Relaxed structures from a DFT study of these cases:
- tricarbonyl(trimethylenemethane)ruthenium adsorbed on a full inhibitor layer of hexafluoroacetylacetone (enol) (bound by Hhfac → C5HO2F6* + ½ H2; 2.7 per nm²) on bare Cu(111)
- the reaction Ru(tmm)(CO)3 → Ru(tmm)(CO)2* + CO* (Ru(tmm)(CO)3 = tricarbonyl(trimethylenemethane)ruthenium) at a full inhibitor layer of hexafluoroacetylacetone (enol) (bound by Hhfac → C5HO2F6* + ½ H2; 2.7 per nm²) on bare Cu(111)
- the reaction [C5HF6O2]* + Ru(tmm)(CO)3 → [C5HF6O2]Ru(tmm)(CO)2* + CO (Ru(tmm)(CO)3 = tricarbonyl(trimethylenemethane)ruthenium) at a full inhibitor layer of hexafluoroacetylacetone (enol) (bound by Hhfac → C5HO2F6* + ½ H2; 2.7 per nm²) on bare Cu(111)
- tricarbonyl(trimethylenemethane)ruthenium adsorbed on a full inhibitor layer of hexafluoroacetylacetone (enol) (bound by Hhfac → C5HO2F6* + ½ H2; 2.7 per nm²), less one molecule per cell, on bare Cu(111)
- the reaction Ru(tmm)(CO)3 → Ru(tmm)(CO)2* + CO* (Ru(tmm)(CO)3 = tricarbonyl(trimethylenemethane)ruthenium) at a full inhibitor layer of hexafluoroacetylacetone (enol) (bound by Hhfac → C5HO2F6* + ½ H2; 2.7 per nm²), less one molecule per cell, on bare Cu(111)

They can include metastable forms and reference structures, such as a clean host or a free molecule. Learned potentials proposed many of the starting structures, and made any amorphous part.

A slab (C22Cu108F18H9O9Ru), relaxed in r2SCAN+rVV10 with the first 54 atoms held:
167
Lattice="13.0813 0 0 -6.5407 11.3288 0 0 0 27.5" pbc="T T F"
Cu 2.907 0 6
Cu 7.267 0 6
Cu 11.628 0 6
Cu 0.727 1.259 6
Cu 5.087 1.259 6
Cu 9.448 1.259 6
Cu -1.454 2.518 6
Cu 2.907 2.518 6
Cu 7.267 2.518 6
Cu 0.727 3.776 6
Cu 5.087 3.776 6
Cu 9.448 3.776 6
Cu -1.454 5.035 6
Cu 2.907 5.035 6
Cu 7.267 5.035 6
Cu -3.634 6.294 6
Cu 0.727 6.294 6
Cu 5.087 6.294 6
Cu -1.454 7.553 6
Cu 2.907 7.553 6
Cu 7.267 7.553 6
Cu -3.634 8.811 6
Cu 0.727 8.811 6
Cu 5.087 8.811 6
Cu -5.814 10.07 6
Cu -1.453 10.07 6
Cu 2.907 10.07 6
Cu 1.454 0 8.055
Cu 5.814 0 8.055
Cu 10.174 0 8.055
Cu -0.727 1.259 8.055
Cu 3.634 1.259 8.055
Cu 7.994 1.259 8.055
Cu 1.454 2.518 8.055
Cu 5.814 2.518 8.055
Cu 10.174 2.518 8.055
Cu -0.727 3.776 8.055
Cu 3.634 3.776 8.055
Cu 7.994 3.776 8.055
Cu -2.907 5.035 8.055
Cu 1.454 5.035 8.055
Cu 5.814 5.035 8.055
Cu -0.727 6.294 8.055
Cu 3.634 6.294 8.055
Cu 7.994 6.294 8.055
Cu -2.907 7.553 8.055
Cu 1.454 7.553 8.055
Cu 5.814 7.553 8.055
Cu -5.087 8.811 8.055
Cu -0.727 8.811 8.055
Cu 3.634 8.811 8.055
Cu -2.907 10.07 8.055
Cu 1.454 10.07 8.055
Cu 5.814 10.07 8.055
Cu 10.878 1.25 10.089
Cu 2.183 1.254 10.128
Cu 6.537 1.262 10.069
Cu -0.007 2.502 10.096
Cu 4.344 2.51 10.098
Cu 8.724 2.521 10.1
Cu 2.179 3.746 10.109
Cu 6.547 3.755 10.092
Cu 10.878 3.775 10.118
Cu -0.018 5.033 10.132
Cu 4.358 5.036 10.085
Cu 8.731 5.009 10.129
Cu -2.19 6.27 10.124
Cu 2.167 6.291 10.098
Cu 6.529 6.279 10.087
Cu -0.006 7.531 10.108
Cu 4.355 7.54 10.094
Cu 8.729 7.508 10.097
Cu -2.182 8.787 10.099
Cu 2.175 8.807 10.132
Cu 6.53 8.805 10.099
Cu -0.019 10.042 10.074
Cu 4.34 10.048 10.117
Cu -4.369 10.066 10.096
Cu -6.537 11.322 10.084
Cu -2.197 11.302 10.118
Cu 2.188 11.309 10.107
Cu 0.687 11.315 12.026
Cu 11.607 -0.001 12.091
Cu 5.095 1.248 12.082
Cu 0.687 1.265 12.127
Cu 9.434 1.26 12.136
Cu 7.251 2.515 12.138
Cu 11.617 2.475 12.083
Cu 0.747 3.749 12.108
Cu 5.105 3.78 12.096
Cu 2.92 5.008 12.073
Cu 7.241 5.036 12.102
Cu 5.097 6.255 12.143
Cu -1.489 7.487 12.108
Cu 2.893 7.534 12.108
Cu 7.258 7.529 12.082
Cu -3.668 8.78 12.076
Cu 0.731 8.82 12.109
Cu 5.111 8.829 12.134
Cu 7.241 10.031 12.115
Cu -1.493 10.085 12.148
Cu 2.917 2.525 12.211
Cu -1.456 4.956 12.227
Cu 0.732 6.279 12.163
Cu 2.902 10.077 12.231
Cu -3.619 11.298 12.155
Cu 9.401 3.71 12.287
Cu 9.422 6.23 12.259
O 4.312 7.622 13.748
O -0.751 8.959 13.746
O 1.556 0.338 13.792
C 8.457 2.233 13.885
H 8.89 1.236 14.081
H 7.373 2.106 14.084
O 3.643 2.381 14.134
O 1.038 6.765 14.125
C -0.934 4.512 14.203
C -3.412 6.847 14.227
O 2.678 10.105 14.278
O 0.077 4.01 14.521
Ru -2.794 5.001 14.569
O -3.745 7.894 14.624
H 7.402 4.622 14.77
C 8.983 3.163 14.898
F 12.202 0.13 15.026
C 1.432 0.615 15.037
C 4.446 7.757 15.013
C -0.617 9.025 15.019
F 5.66 0.04 15.077
H 10.895 2.188 15.098
F 5.174 5.511 15.114
C 3.369 2.098 15.317
C 8.293 4.338 15.321
C 0.838 7.072 15.317
F 6.665 7.06 15.372
C 3.06 9.776 15.419
C 10.257 2.968 15.501
F -2.629 10.177 15.507
C 5.385 6.726 15.641
F 7.011 9.874 15.629
C -1.299 10.227 15.669
C -6.269 11.199 15.694
C 2.248 1.405 15.814
F 5.575 2.844 15.818
F 2.488 5.452 15.812
C 0.079 8.143 15.82
C 3.889 8.717 15.828
F 8.142 0.168 16.203
C -2.415 5.659 16.301
C 4.399 2.55 16.38
H 8.262 4.573 16.379
C 1.513 6.167 16.37
H 10.366 3.134 16.565
C 2.583 10.678 16.583
H 2.085 1.409 16.882
F 0.621 5.317 16.911
H 0.075 8.305 16.887
H 4.097 8.642 16.886
F 10.141 0.109 17.033
F 0.075 0.199 16.973
F 3.971 3.633 17.045
F 5.26 6.63 16.967
F -1.044 10.318 16.974
F 4.606 1.585 17.291
O -2.237 6.085 17.347
F 2.037 6.874 17.386
F 2.138 9.954 17.624

A slab (C22Cu108F18H9O9Ru), relaxed in r2SCAN+rVV10 with the first 54 atoms held:
167
Lattice="13.0813 0 0 -6.5407 11.3288 0 0 0 27.5" pbc="T T F"
Cu 2.907 0 6
Cu 7.267 0 6
Cu 11.628 0 6
Cu 0.727 1.259 6
Cu 5.087 1.259 6
Cu 9.448 1.259 6
Cu -1.454 2.518 6
Cu 2.907 2.518 6
Cu 7.267 2.518 6
Cu 0.727 3.776 6
Cu 5.087 3.776 6
Cu 9.448 3.776 6
Cu -1.454 5.035 6
Cu 2.907 5.035 6
Cu 7.267 5.035 6
Cu -3.634 6.294 6
Cu 0.727 6.294 6
Cu 5.087 6.294 6
Cu -1.454 7.553 6
Cu 2.907 7.553 6
Cu 7.267 7.553 6
Cu -3.634 8.811 6
Cu 0.727 8.811 6
Cu 5.087 8.811 6
Cu -5.814 10.07 6
Cu -1.453 10.07 6
Cu 2.907 10.07 6
Cu 1.454 0 8.055
Cu 5.814 0 8.055
Cu 10.174 0 8.055
Cu -0.727 1.259 8.055
Cu 3.634 1.259 8.055
Cu 7.994 1.259 8.055
Cu 1.454 2.518 8.055
Cu 5.814 2.518 8.055
Cu 10.174 2.518 8.055
Cu -0.727 3.776 8.055
Cu 3.634 3.776 8.055
Cu 7.994 3.776 8.055
Cu -2.907 5.035 8.055
Cu 1.454 5.035 8.055
Cu 5.814 5.035 8.055
Cu -0.727 6.294 8.055
Cu 3.634 6.294 8.055
Cu 7.994 6.294 8.055
Cu -2.907 7.553 8.055
Cu 1.454 7.553 8.055
Cu 5.814 7.553 8.055
Cu -5.087 8.811 8.055
Cu -0.727 8.811 8.055
Cu 3.634 8.811 8.055
Cu -2.907 10.07 8.055
Cu 1.454 10.07 8.055
Cu 5.814 10.07 8.055
Cu 2.175 1.248 10.127
Cu 6.532 1.247 10.071
Cu 10.864 1.271 10.139
Cu -0.023 2.502 10.108
Cu 4.34 2.501 10.097
Cu 8.699 2.489 10.05
Cu 2.184 3.739 10.105
Cu 6.556 3.735 10.108
Cu -2.177 3.774 10.064
Cu -0.003 5.039 10.116
Cu 4.368 5.034 10.085
Cu 8.706 5.06 10.066
Cu -2.201 6.286 10.142
Cu 2.171 6.289 10.106
Cu 6.535 6.295 10.112
Cu -0.002 7.53 10.117
Cu 4.359 7.541 10.094
Cu 8.723 7.525 10.056
Cu -2.185 8.779 10.111
Cu 2.18 8.809 10.136
Cu 6.543 8.8 10.124
Cu -0.01 10.043 10.082
Cu -4.372 10.052 10.111
Cu 4.343 10.054 10.119
Cu -2.197 11.296 10.116
Cu 2.203 11.32 10.14
Cu 6.529 11.324 10.086
Cu 9.374 3.772 11.958
Cu 0.703 11.311 12.046
Cu 11.573 0.025 12.103
Cu 5.084 1.231 12.081
Cu 0.668 1.279 12.107
Cu 0.757 3.756 12.089
Cu 5.11 3.757 12.089
Cu 2.932 4.99 12.068
Cu 7.252 5.012 12.1
Cu 5.112 6.251 12.15
Cu 2.901 7.537 12.114
Cu -3.648 8.762 12.114
Cu 0.76 8.815 12.114
Cu 5.106 8.833 12.129
Cu -1.48 10.07 12.145
Cu 7.218 10.053 12.136
Cu -3.613 11.284 12.149
Cu 2.918 2.503 12.229
Cu 7.253 2.47 12.199
Cu 11.569 2.536 12.192
Cu -1.437 5.018 12.157
Cu 0.749 6.269 12.186
Cu -1.471 7.482 12.151
Cu 7.286 7.522 12.156
Cu 9.393 1.33 12.288
Cu 2.911 10.08 12.258
Cu 9.466 6.207 12.373
C 8.679 7.621 13.597
O 1.438 0.167 13.722
O 4.272 7.424 13.75
O -0.644 8.839 13.71
C 8.148 1.781 14.076
H 7.064 1.708 14.236
O 3.516 2.219 14.19
Ru 10.373 4.105 14.222
O 0.963 6.404 14.174
H 8.557 0.796 14.314
C -0.898 3.602 14.279
H 7.327 4.364 14.381
O 2.703 9.93 14.367
O 0.176 3.305 14.633
O -4.428 7.761 14.755
F 12.064 0.134 15.027
C 1.327 0.356 14.991
C 8.7 2.813 14.97
C 8.18 4.122 15.011
F 4.842 5.12 15.001
C 4.259 7.414 15.029
C -0.587 8.826 14.995
F -1.024 11.144 15.125
C 3.268 1.83 15.347
C 0.742 6.776 15.343
F 6.684 9.663 15.34
F -2.691 9.795 15.401
C -2.535 5.472 15.458
F 6.379 6.549 15.536
C 2.949 9.471 15.499
H 10.402 1.653 15.637
C 6.657 10.979 15.596
C 9.896 2.605 15.729
C 5.066 6.274 15.651
C -1.38 9.95 15.651
C 2.173 1.067 15.805
C 0.053 7.914 15.799
F 5.465 2.563 15.91
H 8.244 4.699 15.925
C 3.665 8.319 15.876
F 2.212 5.032 15.97
O -2.445 6.287 16.265
C 4.279 2.253 16.441
C 1.251 5.822 16.444
F 1.454 11.121 16.373
H 9.971 3.066 16.708
C 2.452 10.303 16.709
H 2.021 1.001 16.873
F 0.246 5.046 16.889
F 4.803 6.081 16.944
H -0.024 8.048 16.867
H 3.754 8.128 16.935
F 6.546 11.145 16.914
F -1.213 10.008 16.969
F 3.837 3.319 17.123
F 3.465 11.054 17.184
F 4.469 1.268 17.334
F 1.736 6.484 17.508
F 2.025 9.53 17.72

A slab (C22Cu108F18H9O9Ru), relaxed in r2SCAN+rVV10 with the first 54 atoms held:
167
Lattice="13.0813 0 0 -6.5407 11.3288 0 0 0 27.5" pbc="T T F"
Cu 2.907 0 6
Cu 7.267 0 6
Cu 11.628 0 6
Cu 0.727 1.259 6
Cu 5.087 1.259 6
Cu 9.448 1.259 6
Cu -1.454 2.518 6
Cu 2.907 2.518 6
Cu 7.267 2.518 6
Cu 0.727 3.776 6
Cu 5.087 3.776 6
Cu 9.448 3.776 6
Cu -1.454 5.035 6
Cu 2.907 5.035 6
Cu 7.267 5.035 6
Cu -3.634 6.294 6
Cu 0.727 6.294 6
Cu 5.087 6.294 6
Cu -1.454 7.553 6
Cu 2.907 7.553 6
Cu 7.267 7.553 6
Cu -3.634 8.811 6
Cu 0.727 8.811 6
Cu 5.087 8.811 6
Cu -5.814 10.07 6
Cu -1.453 10.07 6
Cu 2.907 10.07 6
Cu 1.454 0 8.055
Cu 5.814 0 8.055
Cu 10.174 0 8.055
Cu -0.727 1.259 8.055
Cu 3.634 1.259 8.055
Cu 7.994 1.259 8.055
Cu 1.454 2.518 8.055
Cu 5.814 2.518 8.055
Cu 10.174 2.518 8.055
Cu -0.727 3.776 8.055
Cu 3.634 3.776 8.055
Cu 7.994 3.776 8.055
Cu -2.907 5.035 8.055
Cu 1.454 5.035 8.055
Cu 5.814 5.035 8.055
Cu -0.727 6.294 8.055
Cu 3.634 6.294 8.055
Cu 7.994 6.294 8.055
Cu -2.907 7.553 8.055
Cu 1.454 7.553 8.055
Cu 5.814 7.553 8.055
Cu -5.087 8.811 8.055
Cu -0.727 8.811 8.055
Cu 3.634 8.811 8.055
Cu -2.907 10.07 8.055
Cu 1.454 10.07 8.055
Cu 5.814 10.07 8.055
Cu 6.529 1.242 10.072
Cu 2.18 1.255 10.127
Cu 10.893 1.261 10.109
Cu -0.021 2.492 10.111
Cu 4.338 2.5 10.111
Cu 8.715 2.494 10.079
Cu 2.177 3.739 10.107
Cu 6.534 3.762 10.072
Cu 10.896 3.769 10.091
Cu -0.012 5.037 10.131
Cu 4.36 5.032 10.089
Cu 8.707 5.021 10.054
Cu -2.177 6.28 10.104
Cu 2.162 6.288 10.107
Cu 6.534 6.301 10.11
Cu 0.002 7.539 10.116
Cu 4.351 7.537 10.089
Cu 8.727 7.525 10.068
Cu -2.188 8.799 10.109
Cu 2.18 8.815 10.143
Cu 6.53 8.797 10.092
Cu -4.371 10.06 10.099
Cu -0.006 10.052 10.093
Cu 4.338 10.052 10.11
Cu -2.189 11.31 10.125
Cu 6.549 11.306 10.105
Cu 2.206 11.324 10.156
Cu 7.26 0.032 12.091
Cu 5.106 1.245 12.127
Cu 0.683 1.255 12.122
Cu 7.234 2.505 12.077
Cu 0.747 3.752 12.093
Cu 5.108 3.77 12.104
Cu 9.371 3.774 12.062
Cu 2.915 4.995 12.071
Cu 7.251 5.015 12.099
Cu 5.102 6.247 12.141
Cu 9.433 6.232 12.125
Cu -1.495 7.505 12.112
Cu 2.881 7.528 12.114
Cu -3.643 8.771 12.143
Cu 0.754 8.828 12.119
Cu 5.08 8.828 12.108
Cu -3.619 11.297 12.145
Cu 5.064 11.327 12.086
Cu 9.455 1.309 12.23
Cu 2.926 2.508 12.243
Cu 11.606 2.527 12.181
Cu -1.49 5.009 12.174
Cu 0.717 6.27 12.2
Cu 7.283 7.501 12.151
Cu 7.241 10.006 12.173
Cu -1.474 10.085 12.155
Cu 2.905 10.089 12.274
C 8.028 8.651 13.564
O 4.338 7.425 13.726
O -0.601 8.822 13.721
O 1.412 0.407 13.837
H 8.852 1.215 14.25
O 3.658 2.249 14.178
O 0.916 6.324 14.201
Ru 10.517 3.757 14.342
C -0.717 3.402 14.429
H 7.596 3.367 14.44
O 2.745 9.841 14.354
O 0.399 3.241 14.706
C -2.496 5.605 14.682
O 8.012 8.738 14.728
C 9.655 1.679 14.832
F 4.873 5.094 14.974
C 4.374 7.4 15.007
C -0.526 8.82 15.002
F 5.88 10.685 15.039
C 1.421 0.525 15.104
C 8.362 3.713 15.126
O -2.559 6.676 15.108
F -0.995 11.129 15.116
H 10.42 0.997 15.17
C 3.47 1.86 15.354
F 6.508 6.459 15.351
C 0.766 6.75 15.364
F -2.638 9.75 15.413
C 3.019 9.412 15.49
C 5.197 6.247 15.582
C 9.266 2.763 15.685
H 8.113 4.6 15.694
C -1.33 9.938 15.655
F 5.703 2.55 15.815
C 0.127 7.919 15.809
C 2.403 1.114 15.873
C 3.779 8.288 15.871
C -6.334 11.296 15.863
F 2.259 5.03 16.026
F 1.492 11.043 16.336
C 4.529 2.29 16.394
F -0.465 0.977 16.462
C 10.297 3.309 16.502
C 1.287 5.817 16.477
C 2.496 10.244 16.69
F -5.99 10.436 16.824
H 2.342 1.001 16.948
H 11.075 2.66 16.878
F 0.279 5.038 16.921
F 5.036 6.091 16.895
H 0.084 8.083 16.875
H 3.895 8.105 16.929
F -1.159 10.009 16.973
F 4.131 3.392 17.05
H 10.084 4.195 17.087
F 3.494 11.009 17.18
F 4.727 1.338 17.322
F 1.755 6.495 17.538
F 2.072 9.467 17.701

A slab (C15Cu108F18H3O6), relaxed in r2SCAN+rVV10 with the first 54 atoms held:
150
Lattice="13.0813 0 0 -6.5407 11.3288 0 0 0 25" pbc="T T F"
Cu 2.907 0 6
Cu 7.267 0 6
Cu 11.628 0 6
Cu 0.727 1.259 6
Cu 5.087 1.259 6
Cu 9.448 1.259 6
Cu -1.454 2.518 6
Cu 2.907 2.518 6
Cu 7.267 2.518 6
Cu 0.727 3.776 6
Cu 5.087 3.776 6
Cu 9.448 3.776 6
Cu -1.454 5.035 6
Cu 2.907 5.035 6
Cu 7.267 5.035 6
Cu -3.634 6.294 6
Cu 0.727 6.294 6
Cu 5.087 6.294 6
Cu -1.454 7.553 6
Cu 2.907 7.553 6
Cu 7.267 7.553 6
Cu -3.634 8.811 6
Cu 0.727 8.811 6
Cu 5.087 8.811 6
Cu -5.814 10.07 6
Cu -1.453 10.07 6
Cu 2.907 10.07 6
Cu 1.454 0 8.056
Cu 5.814 0 8.056
Cu 10.174 0 8.056
Cu -0.727 1.259 8.056
Cu 3.634 1.259 8.056
Cu 7.994 1.259 8.056
Cu 1.454 2.518 8.056
Cu 5.814 2.518 8.056
Cu 10.174 2.518 8.056
Cu -0.727 3.776 8.056
Cu 3.634 3.776 8.056
Cu 7.994 3.776 8.056
Cu -2.907 5.035 8.056
Cu 1.454 5.035 8.056
Cu 5.814 5.035 8.056
Cu -0.727 6.294 8.056
Cu 3.634 6.294 8.056
Cu 7.994 6.294 8.056
Cu -2.907 7.553 8.056
Cu 1.454 7.553 8.056
Cu 5.814 7.553 8.056
Cu -5.087 8.811 8.056
Cu -0.727 8.811 8.056
Cu 3.634 8.811 8.056
Cu -2.907 10.07 8.056
Cu 1.454 10.07 8.056
Cu 5.814 10.07 8.056
Cu 2.175 1.248 10.124
Cu 10.892 1.247 10.086
Cu 6.522 1.255 10.095
Cu -0.012 2.493 10.103
Cu 4.346 2.504 10.105
Cu 8.715 2.504 10.086
Cu 2.172 3.746 10.104
Cu 6.536 3.76 10.085
Cu 10.891 3.764 10.081
Cu -0.005 5.037 10.106
Cu 4.355 5.034 10.096
Cu 8.714 5.017 10.083
Cu -2.184 6.287 10.103
Cu 2.161 6.291 10.107
Cu 6.528 6.28 10.105
Cu -0.006 7.538 10.118
Cu 4.355 7.537 10.098
Cu 8.716 7.533 10.075
Cu -2.176 8.801 10.099
Cu 2.176 8.804 10.13
Cu 6.529 8.797 10.104
Cu 4.342 10.049 10.117
Cu -4.366 10.065 10.098
Cu -0.006 10.057 10.097
Cu -2.193 11.319 10.137
Cu 2.182 11.306 10.11
Cu 6.543 11.318 10.098
Cu 7.259 0.036 12.101
Cu 11.604 0.009 12.108
Cu 0.671 1.279 12.148
Cu 9.443 1.276 12.126
Cu 7.28 2.521 12.125
Cu 11.597 2.514 12.129
Cu 0.693 3.755 12.115
Cu 5.122 3.787 12.102
Cu 9.436 3.76 12.133
Cu -1.488 4.994 12.124
Cu 2.911 4.991 12.082
Cu 7.284 5.013 12.131
Cu 9.426 6.256 12.128
Cu -1.515 7.478 12.137
Cu 2.891 7.518 12.109
Cu 7.289 7.521 12.116
Cu -3.662 8.768 12.095
Cu 0.74 8.819 12.11
Cu 5.111 8.828 12.136
Cu 7.242 10.021 12.125
Cu -1.473 10.082 12.144
Cu 5.117 1.259 12.162
Cu 2.887 2.538 12.172
Cu 0.699 6.245 12.183
Cu 5.116 6.246 12.157
Cu 2.912 10.095 12.207
Cu -3.627 11.279 12.151
O 4.324 7.534 13.731
O -0.688 8.683 13.704
O 1.571 0.346 13.793
O 3.878 2.035 13.948
O 1.175 6.49 14.116
O 2.433 9.71 14.133
C 1.535 0.648 15.037
C 4.45 7.707 14.995
C -0.792 8.533 14.974
F -1.739 10.682 15.068
F 12.26 0.583 15.173
C 3.652 1.868 15.174
F 5.443 5.569 15.197
F 6.754 7.29 15.235
C 0.832 6.712 15.296
F -3.08 9.001 15.308
C 2.787 9.5 15.312
F 5.894 2.587 15.482
C 5.544 6.837 15.621
C -1.841 9.449 15.598
F 6.796 10.093 15.649
C 0.297 0.104 15.752
C 2.493 1.334 15.756
C -0.1 7.65 15.776
C 3.744 8.586 15.791
F 2.704 5.397 15.922
F 0.951 10.88 15.928
C 4.773 2.302 16.14
C 1.493 5.785 16.332
C 2.124 10.412 16.365
F 0.742 4.677 16.486
F 9.462 0.136 16.615
H 2.385 1.398 16.83
F 4.395 3.391 16.832
H -0.279 7.688 16.841
H 3.94 8.571 16.853
F -1.741 9.553 16.922
F 0.256 0.42 17.049
F 5.043 1.339 17.036
F 5.51 6.835 16.955
F 1.624 6.361 17.535
F 1.911 9.774 17.527
